Relaxed structures from a DFT study of Te(tBu)2 adsorbed on hydroxylated α-Al2O3(0001), with 15.3 bridging OH per nm²

They can include metastable forms and reference structures, such as a clean host or a free molecule. Learned potentials proposed many of the starting structures, and made any amorphous part.

The free adsorbate (C8H18Te), relaxed in r2SCAN+rVV10:
27
C8H18Te
Te 0.242 0.276 -1.526
C -2.447 -0.16 -0.055
C -1.453 0.97 -0.286
C -2.094 2.059 -1.141
C -0.976 1.554 1.034
H -2.015 -0.977 0.522
H -2.811 -0.569 -0.999
H -3.308 0.226 0.504
H -2.408 1.678 -2.115
H -1.416 2.899 -1.3
H -2.988 2.435 -0.629
H -0.244 2.348 0.884
H -0.536 0.796 1.683
H -1.836 1.979 1.568
C 2.337 0.036 0.741
C 1.523 -0.891 -0.15
C 2.449 -1.654 -1.092
C 0.704 -1.866 0.681
H 1.707 0.627 1.405
H 3.011 -0.564 1.366
H 2.944 0.723 0.151
H 3.168 -2.23 -0.496
H 1.898 -2.351 -1.725
H 3.02 -0.98 -1.734
H 0.048 -1.353 1.385
H 0.096 -2.52 0.055
H 1.385 -2.493 1.27

A slab (Al49C8H39O84Te), relaxed in r2SCAN+rVV10 with the first 35 atoms held:
181
Lattice="12.5758 0 0 -6.2879 10.891 0 0 0 31" pbc="T T F"
Al 0.001 0 5
Al 8.085 1.556 5
Al 3.594 3.112 5
Al -0.897 4.668 5
Al 7.187 6.224 5
Al 2.696 7.78 5
Al -1.796 9.335 5
O 11.002 0.59 5.137
O 1.299 1.069 5.137
O 3.871 1.453 5.137
O 6.511 2.146 5.137
O 9.383 2.625 5.137
O -0.621 3.009 5.137
O 2.019 3.702 5.137
O 4.892 4.181 5.137
O 7.464 4.565 5.137
O -2.472 5.258 5.137
O 0.401 5.737 5.137
O 2.972 6.121 5.137
O 5.612 6.814 5.137
O -4.091 7.293 5.137
O -1.519 7.677 5.137
O 1.121 8.369 5.137
O 3.994 8.848 5.137
O 6.565 9.233 5.137
O -3.37 9.925 5.137
O -0.498 10.404 5.137
O 2.074 10.789 5.137
Al 5.391 1.038 6.002
Al 0.899 2.594 6.002
Al 8.984 4.149 6.002
Al 4.492 5.705 6.002
Al 0.001 7.261 6.002
Al -4.49 8.817 6.002
Al 3.594 10.373 6.002
Al 2.696 0.519 6.28
Al 10.78 2.075 6.28
Al 6.289 3.631 6.28
Al 1.797 5.187 6.281
Al -2.694 6.743 6.28
Al 5.39 8.298 6.281
Al 0.899 9.854 6.28
O 4.275 0.065 7.281
O 6.789 0.559 7.278
O 9.598 0.933 7.279
O -0.216 1.621 7.28
O 2.297 2.115 7.277
O 5.107 2.489 7.278
O 7.868 3.177 7.28
O 10.382 3.671 7.278
O 0.615 4.044 7.277
O 3.377 4.733 7.28
O 5.89 5.227 7.278
O 8.699 5.601 7.279
O -1.116 6.289 7.279
O 1.398 6.783 7.277
O 4.208 7.156 7.279
O 6.97 7.845 7.281
O -3.092 8.339 7.279
O -0.284 8.713 7.278
O 2.479 9.4 7.28
O 4.992 9.894 7.279
O -4.775 10.268 7.28
Al 3.594 3.11 8.149
Al -0.896 4.667 8.149
Al 8.087 1.554 8.15
Al 7.187 6.222 8.151
Al 2.695 7.778 8.153
Al -1.795 9.334 8.15
Al -6.287 10.889 8.151
Al 5.388 1.038 8.61
Al 0.896 2.594 8.61
Al 8.98 4.15 8.611
Al 4.487 5.707 8.613
Al -0.002 7.261 8.611
Al -4.495 8.818 8.612
Al 3.59 10.371 8.612
O 8.36 0.121 9.464
O 11.185 0.477 9.468
O 1.111 0.965 9.466
O 3.869 1.676 9.461
O 6.695 2.034 9.468
O 9.195 2.52 9.463
O -0.622 3.23 9.462
O 2.201 3.587 9.469
O 4.707 4.075 9.463
O 7.463 4.789 9.464
O -2.29 5.145 9.468
O 0.211 5.627 9.459
O 2.967 6.344 9.462
O 5.796 6.701 9.469
O 8.298 7.189 9.467
O -1.52 7.902 9.464
O 1.304 8.26 9.464
O 3.806 8.743 9.468
O 6.564 9.456 9.466
O -3.188 9.813 9.469
O -0.685 10.301 9.466
Al 2.695 0.519 10.384
Al 10.778 2.073 10.381
Al 6.29 3.63 10.385
Al 1.793 5.183 10.395
Al -2.693 6.741 10.384
Al 5.389 8.296 10.39
Al 0.9 9.851 10.385
Al 12.553 0.02 10.722
Al 8.062 1.575 10.721
Al 3.574 3.133 10.716
Al -0.916 4.684 10.717
Al 7.164 6.244 10.722
Al 2.67 7.793 10.727
Al -1.819 9.357 10.721
O 6.941 0.442 11.613
H 4.823 0.602 11.646
O 9.603 1.1 11.568
O -0.422 1.545 11.627
O 2.455 1.999 11.613
H 0.325 2.168 11.633
O 5.115 2.654 11.564
O 7.663 3.097 11.629
O -2.046 3.552 11.602
O 0.615 4.218 11.583
O 3.173 4.654 11.616
O 6.042 5.11 11.611
H 3.913 5.285 11.645
O 8.706 5.771 11.575
O -1.316 6.213 11.621
O 1.527 6.671 11.579
H -0.554 6.819 11.631
O 4.214 7.319 11.566
O 6.764 7.765 11.63
O -2.942 8.223 11.611
O -0.281 8.884 11.575
O 2.271 9.318 11.629
O 5.141 9.779 11.611
H 3.027 9.93 11.65
O -4.769 10.439 11.572
O -2.219 10.879 11.63
H 8.417 3.71 11.653
H 7.515 8.382 11.65
H 7.353 0.153 12.431
H 2.871 1.695 12.425
H -1.638 3.259 12.42
H 6.442 4.819 12.434
H -2.536 7.938 12.433
H 5.534 9.49 12.438
H 9.768 1.37 12.47
H 5.291 2.902 12.471
H 0.769 4.531 12.483
H 8.852 6.061 12.475
H 1.77 6.411 12.474
H 4.369 7.558 12.479
H -0.121 9.181 12.471
H -4.611 10.718 12.474
H 3.324 3.602 13.711
H -1.541 5.09 13.683
H 0.979 2.497 13.84
H -0.966 7.327 14.584
H -1.351 3.618 14.665
C -1.624 4.675 14.689
C 3.437 3.369 14.773
C 1.157 2.343 14.906
H 3.881 2.37 14.879
H 1.616 1.352 15.033
H -2.679 4.732 14.992
Te 1.36 5.442 15.106
H 4.136 4.088 15.21
H 0.197 2.318 15.422
C 2.093 3.386 15.495
C -1.141 6.941 15.592
C -0.781 5.461 15.682
H -2.208 7.062 15.814
H -0.576 7.546 16.303
C 2.288 3.165 16.988
H 2.728 2.172 17.145
C -0.965 4.94 17.098
H -0.742 3.873 17.166
H 2.96 3.907 17.419
H -2.013 5.071 17.394
H 1.346 3.199 17.536
H -0.338 5.472 17.815

A slab (Al49C8H39O84Te), relaxed in r2SCAN+rVV10 with the first 35 atoms held:
181
Lattice="12.5758 0 0 -6.2879 10.891 0 0 0 31" pbc="T T F"
Al 0.001 0 5
Al 8.085 1.556 5
Al 3.594 3.112 5
Al -0.897 4.668 5
Al 7.187 6.224 5
Al 2.696 7.78 5
Al -1.796 9.335 5
O 11.002 0.59 5.137
O 1.299 1.069 5.137
O 3.871 1.453 5.137
O 6.511 2.146 5.137
O 9.383 2.625 5.137
O -0.621 3.009 5.137
O 2.019 3.702 5.137
O 4.892 4.181 5.137
O 7.464 4.565 5.137
O -2.472 5.258 5.137
O 0.401 5.737 5.137
O 2.972 6.121 5.137
O 5.612 6.814 5.137
O -4.091 7.293 5.137
O -1.519 7.677 5.137
O 1.121 8.369 5.137
O 3.994 8.848 5.137
O 6.565 9.233 5.137
O -3.37 9.925 5.137
O -0.498 10.404 5.137
O 2.074 10.789 5.137
Al 5.391 1.038 6.002
Al 0.899 2.594 6.002
Al 8.984 4.149 6.002
Al 4.492 5.705 6.002
Al 0.001 7.261 6.002
Al -4.49 8.817 6.002
Al 3.594 10.373 6.002
Al 2.696 0.519 6.28
Al 10.78 2.076 6.281
Al 6.289 3.631 6.281
Al 1.796 5.188 6.282
Al -2.693 6.742 6.281
Al 5.39 8.297 6.28
Al 0.899 9.854 6.281
O 4.273 0.068 7.283
O 6.788 0.56 7.279
O 9.597 0.932 7.279
O -0.217 1.621 7.278
O 2.296 2.115 7.279
O 5.104 2.488 7.281
O 7.869 3.176 7.282
O 10.384 3.67 7.28
O 0.613 4.044 7.28
O 3.377 4.734 7.279
O 5.892 5.226 7.277
O 8.702 5.599 7.279
O -1.115 6.29 7.28
O 1.399 6.784 7.278
O 4.21 7.157 7.278
O 6.972 7.842 7.281
O -3.092 8.339 7.278
O -0.283 8.714 7.277
O 2.48 9.401 7.281
O 4.993 9.893 7.277
O -4.775 10.268 7.278
Al 0 -0.001 8.144
Al 3.591 3.114 8.149
Al 8.085 1.554 8.151
Al -0.897 4.67 8.159
Al 7.191 6.218 8.15
Al 2.696 7.778 8.155
Al -1.794 9.334 8.151
Al 5.383 1.042 8.613
Al 0.897 2.597 8.608
Al 8.988 4.147 8.614
Al 4.49 5.707 8.61
Al -0.001 7.265 8.614
Al -4.491 8.811 8.609
Al 3.587 10.37 8.61
O 8.36 0.122 9.465
O 11.182 0.47 9.467
O 1.102 0.961 9.463
O 3.857 1.683 9.471
O 6.693 2.034 9.47
O 9.2 2.518 9.47
O -0.617 3.219 9.471
O 2.199 3.599 9.47
O 4.712 4.074 9.459
O 7.468 4.784 9.464
O -2.28 5.135 9.471
O 0.212 5.632 9.462
O 2.974 6.353 9.458
O 5.802 6.694 9.466
O 8.305 7.183 9.466
O -1.52 7.906 9.46
O 1.306 8.265 9.466
O 3.809 8.743 9.466
O 6.563 9.444 9.46
O -3.194 9.814 9.469
O -0.689 10.304 9.466
Al 2.679 0.52 10.38
Al 10.784 2.067 10.387
Al 6.293 3.628 10.389
Al 1.799 5.217 10.395
Al -2.678 6.734 10.384
Al 5.389 8.277 10.384
Al 0.897 9.856 10.389
Al 8.066 1.576 10.723
Al 3.581 3.149 10.712
Al -0.889 4.672 10.74
Al 7.177 6.237 10.722
Al 2.677 7.809 10.733
Al -1.825 9.367 10.721
Al 6.254 10.867 10.707
O 4.048 0.015 11.61
O 6.936 0.451 11.61
H 4.795 0.636 11.642
O 9.607 1.1 11.577
O -0.43 1.491 11.638
H 0.412 1.964 11.635
O 2.373 2.064 11.598
O 5.103 2.652 11.57
O 7.665 3.096 11.631
O -2.015 3.539 11.621
O 0.65 4.333 11.638
O 3.187 4.669 11.607
O 6.048 5.108 11.609
H 3.933 5.291 11.642
O 8.717 5.762 11.571
O -1.313 6.207 11.615
O 1.53 6.7 11.58
H -0.544 6.802 11.646
O 4.218 7.31 11.562
O 6.772 7.759 11.626
O -2.934 8.223 11.616
H 7.524 8.376 11.634
O -0.285 8.898 11.568
O 2.272 9.332 11.632
O 5.133 9.749 11.603
O -4.774 10.455 11.576
H 8.412 3.719 11.651
H 3.021 9.951 11.656
H 1.084 3.503 11.855
H 7.325 0.161 12.438
H 6.435 4.822 12.439
H 1.764 6.332 12.434
H -2.512 7.915 12.422
H 5.529 9.467 12.431
H 9.75 1.396 12.476
H 2.653 1.772 12.476
H 5.25 2.913 12.479
H -1.616 3.285 12.457
H 8.883 6.032 12.473
H 4.383 7.545 12.474
H -0.099 9.118 12.48
H -4.623 10.738 12.487
H 11.898 0.455 13.703
H -2.097 9.837 13.702
H -4.442 8.735 13.845
H -0.073 2.719 14.601
C 11.817 0.054 14.715
H 5.788 9.885 14.702
C -1.981 9.611 14.764
C -4.261 8.588 14.911
H -1.537 8.612 14.874
H 10.766 0.127 15.027
H -3.804 7.597 15.041
Te 2.235 0.799 15.096
H -1.28 10.331 15.194
H 7.356 8.566 15.432
C -3.322 9.634 15.491
C -0.245 2.323 15.606
C 0.101 0.84 15.694
H -1.309 2.453 15.838
H 0.331 2.921 16.315
C -3.12 9.421 16.985
C -0.07 0.325 17.113
H -2.677 8.43 17.145
H 6.429 10.148 17.182
H 11.463 0.471 17.422
H -2.447 10.166 17.408
H -4.059 9.456 17.537
H 0.572 0.852 17.82

A slab (Al49C8H39O84Te), relaxed in r2SCAN+rVV10 with the first 35 atoms held:
181
Lattice="12.5758 0 0 -6.2879 10.891 0 0 0 31" pbc="T T F"
Al 0.001 0 5
Al 8.085 1.556 5
Al 3.594 3.112 5
Al -0.897 4.668 5
Al 7.187 6.224 5
Al 2.696 7.78 5
Al -1.796 9.335 5
O 11.002 0.59 5.137
O 1.299 1.069 5.137
O 3.871 1.453 5.137
O 6.511 2.146 5.137
O 9.383 2.625 5.137
O -0.621 3.009 5.137
O 2.019 3.702 5.137
O 4.892 4.181 5.137
O 7.464 4.565 5.137
O -2.472 5.258 5.137
O 0.401 5.737 5.137
O 2.972 6.121 5.137
O 5.612 6.814 5.137
O -4.091 7.293 5.137
O -1.519 7.677 5.137
O 1.121 8.369 5.137
O 3.994 8.848 5.137
O 6.565 9.233 5.137
O -3.37 9.925 5.137
O -0.498 10.404 5.137
O 2.074 10.789 5.137
Al 5.391 1.038 6.002
Al 0.899 2.594 6.002
Al 8.984 4.149 6.002
Al 4.492 5.705 6.002
Al 0.001 7.261 6.002
Al -4.49 8.817 6.002
Al 3.594 10.373 6.002
Al 2.696 0.519 6.281
Al 10.78 2.075 6.281
Al 6.289 3.631 6.281
Al 1.797 5.187 6.281
Al -2.694 6.743 6.281
Al 5.39 8.299 6.281
Al 0.899 9.854 6.28
O 4.275 0.066 7.282
O 6.789 0.559 7.279
O 9.598 0.933 7.279
O -0.216 1.622 7.281
O 2.298 2.115 7.278
O 5.107 2.489 7.279
O 7.869 3.177 7.281
O 10.382 3.671 7.279
O 0.615 4.045 7.28
O 3.377 4.732 7.28
O 5.891 5.226 7.277
O 8.7 5.6 7.279
O -1.115 6.289 7.282
O 1.399 6.783 7.278
O 4.208 7.155 7.278
O 6.97 7.845 7.28
O -3.092 8.338 7.278
O -0.284 8.712 7.279
O 2.478 9.402 7.279
O 4.992 9.895 7.278
O -4.775 10.268 7.279
Al 8.087 1.555 8.15
Al 7.186 6.222 8.15
Al 0.002 0 8.152
Al 3.595 3.11 8.151
Al -0.896 4.666 8.152
Al 2.696 7.779 8.15
Al -1.795 9.334 8.152
Al 5.387 1.038 8.611
Al 0.896 2.594 8.612
Al 8.981 4.151 8.611
Al 4.488 5.706 8.611
Al -0.002 7.262 8.612
Al -4.495 8.818 8.611
Al 3.592 10.373 8.611
O 8.362 0.122 9.466
O 11.184 0.48 9.468
O 1.111 0.965 9.465
O 3.869 1.677 9.465
O 6.694 2.035 9.468
O 9.197 2.522 9.467
O -0.622 3.233 9.465
O 2.203 3.589 9.47
O 4.705 4.076 9.466
O 7.463 4.787 9.464
O -2.288 5.145 9.47
O 0.214 5.633 9.468
O 2.968 6.342 9.461
O 5.797 6.699 9.466
O 8.3 7.187 9.465
O -1.52 7.901 9.466
O 1.303 8.257 9.468
O 3.804 8.74 9.457
O 6.562 9.455 9.464
O -3.187 9.813 9.47
O -0.684 10.3 9.467
Al 2.696 0.519 10.386
Al 10.781 2.073 10.386
Al 6.288 3.63 10.386
Al 1.798 5.186 10.389
Al -2.693 6.742 10.387
Al 5.385 8.293 10.391
Al 0.901 9.852 10.386
Al 12.553 0.013 10.725
Al 8.062 1.577 10.719
Al 3.571 3.134 10.723
Al -0.919 4.689 10.724
Al 7.165 6.242 10.719
Al 2.677 7.795 10.721
Al -1.817 9.357 10.724
O 6.937 0.445 11.609
O 9.599 1.112 11.583
O -0.418 1.54 11.627
O 2.448 2 11.613
H 0.338 2.152 11.646
O 5.112 2.657 11.57
O 7.663 3.098 11.631
O -2.038 3.554 11.619
H 8.414 3.715 11.649
O 0.622 4.212 11.571
O 3.171 4.655 11.629
O 6.045 5.111 11.615
O 8.707 5.766 11.569
O -1.321 6.21 11.631
O 1.55 6.668 11.614
O 4.216 7.325 11.566
O 6.77 7.766 11.617
O -2.943 8.223 11.613
H 7.517 8.388 11.613
O -0.275 8.88 11.571
O 2.279 9.325 11.62
O 5.124 9.782 11.586
H 3.043 9.928 11.618
O -4.766 10.438 11.566
O -2.218 10.878 11.631
H 4.824 0.601 11.65
H 3.918 5.277 11.657
H -0.566 6.824 11.652
H 7.331 0.168 12.44
H 2.852 1.71 12.434
H -1.619 3.263 12.433
H 6.453 4.81 12.431
H 1.956 6.389 12.439
H -2.544 7.935 12.437
H 9.725 1.444 12.473
H 5.274 2.929 12.473
H 0.792 4.48 12.473
H 8.878 6.025 12.474
H 4.374 7.607 12.474
H -0.109 9.145 12.475
H 5.367 9.492 12.473
H -4.613 10.709 12.47
H -4.976 8.948 13.683
H 11.444 0.51 13.826
H 2.75 10.408 13.847
H 6.936 6.615 14.075
C -4.833 9.11 14.751
C 11.33 0.645 14.903
C 2.725 10.6 14.922
H -3.782 8.891 14.986
H -5.004 10.161 14.984
H 8.613 0.717 15.091
H 10.91 1.647 15.073
C 7.114 6.74 15.147
Te 4.712 8.431 15.057
H -0.255 0.639 15.36
H 8.164 6.496 15.353
H 2.033 9.888 15.38
C 4.117 10.512 15.541
C 6.855 8.185 15.567
H 6.493 6.032 15.699
C 4.043 10.708 17.048
C 7.08 8.378 17.057
H 9.94 0.821 17.259
H -4.452 8.138 17.297
H 6.908 9.413 17.359
H 3.382 9.98 17.518
H 5.024 10.631 17.518
H 6.434 7.735 17.655
